Relaxed crystal structures

CdAlSiAs3 (Cm), relaxed in r2SCAN+rVV10:
{"group": "Cm", "cell": {"a": 13.432, "b": 3.986, "c": 5.832, "beta": 115.89}, "sites": [["Si", "2a", 0, 0, 0], ["Cd", "2a", 0.3346, 0, 0.346], ["Al", "2a", 0.6652, 0, 0.6798], ["As", "2a", 0.1537, 0, 0.9092], ["As", "2a", 0.5095, 0, 0.2482], ["As", "2a", 0.8357, 0, 0.6337]]}

AlSi4As (P3m1), relaxed in r2SCAN+rVV10:
{"group": "P3m1", "cell": {"a": 3.892, "c": 9.623}, "sites": [["Al", "1a", 0, 0, 0], ["As", "1b", "1/3", "2/3", 0.0949], ["Si", "1b", "1/3", "2/3", 0.3412], ["Si", "1c", "2/3", "1/3", 0.4196], ["Si", "1c", "2/3", "1/3", 0.6646], ["Si", "1a", 0, 0, 0.7446]]}

AlSi8As (R3m), relaxed in r2SCAN+rVV10:
{"group": "R3m", "cell": {"a": 3.872, "c": 47.706}, "sites": [["Al", "3a", 0, 0, 0], ["As", "3a", 0, 0, 0.3529], ["Si", "3a", 0, 0, 0.4024], ["Si", "3a", 0, 0, 0.7517], ["Si", "3a", 0, 0, 0.8011], ["Si", "3a", 0, 0, 0.1507], ["Si", "3a", 0, 0, 0.2001], ["Si", "3a", 0, 0, 0.5496], ["Si", "3a", 0, 0, 0.5989], ["Si", "3a", 0, 0, 0.9486]]}

MnAlSi (Fdd2), relaxed in r2SCAN+rVV10:
{"group": "Fdd2", "cell": {"a": 4.498, "b": 8.471, "c": 7.725}, "sites": [["Mn", "8a", 0, 0, 0], ["Al", "8a", 0, 0, 0.3343], ["Si", "8a", 0, 0, 0.6765]]}

MnAlSi (P4/nmm), relaxed in r2SCAN+rVV10:
{"group": "P4/nmm", "origin": 2, "cell": {"a": 2.991, "c": 7.958}, "sites": [["Mn", "2c", 0.25, 0.25, 0.224], ["Al", "2c", 0.25, 0.25, 0.601], ["Si", "2c", 0.25, 0.25, 0.915]]}

RuBe3AlB (R3m), relaxed in r2SCAN+rVV10:
{"group": "R3m", "cell": {"a": 4.245, "c": 10.22}, "sites": [["Ru", "3a", 0, 0, 0], ["Al", "3a", 0, 0, 0.2502], ["B", "3a", 0, 0, 0.6229], ["Be", "9b", 0.5001, 0.4999, 0.1239]]}

AlSi8As (R3m), relaxed in r2SCAN:
{"group": "R3m", "cell": {"a": 3.879, "c": 47.782}, "sites": [["Al", "3a", 0, 0, 0], ["As", "3a", 0, 0, 0.3528], ["Si", "3a", 0, 0, 0.4024], ["Si", "3a", 0, 0, 0.7517], ["Si", "3a", 0, 0, 0.8011], ["Si", "3a", 0, 0, 0.1507], ["Si", "3a", 0, 0, 0.2], ["Si", "3a", 0, 0, 0.5496], ["Si", "3a", 0, 0, 0.5989], ["Si", "3a", 0, 0, 0.9486]]}

AlSi8As (R3m), relaxed in r2SCAN+rVV10:
{"group": "R3m", "cell": {"a": 3.873, "c": 95.2}, "sites": [["Al", "3a", 0, 0, 0], ["As", "3a", 0, 0, 0.6766], ["Al", "3a", 0, 0, 0.7017], ["As", "3a", 0, 0, 0.3781], ["Si", "3a", 0, 0, 0.4029], ["Si", "3a", 0, 0, 0.0776], ["Si", "3a", 0, 0, 0.1023], ["Si", "3a", 0, 0, 0.7771], ["Si", "3a", 0, 0, 0.8018], ["Si", "3a", 0, 0, 0.4766], ["Si", "3a", 0, 0, 0.5014], ["Si", "3a", 0, 0, 0.1761], ["Si", "3a", 0, 0, 0.2009], ["Si", "3a", 0, 0, 0.8757], ["Si", "3a", 0, 0, 0.9004], ["Si", "3a", 0, 0, 0.5752], ["Si", "3a", 0, 0, 0.5999], ["Si", "3a", 0, 0, 0.2747], ["Si", "3a", 0, 0, 0.2994], ["Si", "3a", 0, 0, 0.9742]]}

AlSi8As (Pmn21), relaxed in r2SCAN+rVV10:
{"group": "Pmn2_1", "cell": {"a": 3.871, "b": 19.441, "c": 5.486}, "sites": [["Al", "2a", 0, 0.0543, 0], ["As", "2a", 0, 0.9463, 0.7675], ["Si", "2a", 0, 0.1555, 0.7361], ["Si", "2a", 0, 0.2544, -0.0171], ["Si", "2a", 0, 0.3527, 0.7321], ["Si", "2a", 0, 0.4511, -0.0165], ["Si", "2a", 0, 0.5495, 0.7321], ["Si", "2a", 0, 0.648, -0.0162], ["Si", "2a", 0, 0.7463, 0.7299], ["Si", "2a", 0, 0.8419, -0.0071]]}
